Relaxed crystal structures

Ta4Nb3Co6 (R-3m), relaxed in r2SCAN:
{"group": "R-3m", "cell": {"a": 4.941, "c": 26.317}, "sites": [["Ta", "6c", 0, 0, 0.1656], ["Ta", "6c", 0, 0, 0.4498], ["Nb", "3a", 0, 0, 0], ["Nb", "6c", 0, 0, 0.3454], ["Co", "18h", 0.1629, 0.8371, 0.7459]]}

Ta3Nb (Fm-3m), relaxed in r2SCAN:
{"group": "Fm-3m", "cell": {"a": 6.61}, "sites": [["Ta", "8c", 0.25, 0.25, 0.25], ["Nb", "4a", 0, 0, 0], ["Ta", "4b", 0.5, 0.5, 0.5]]}
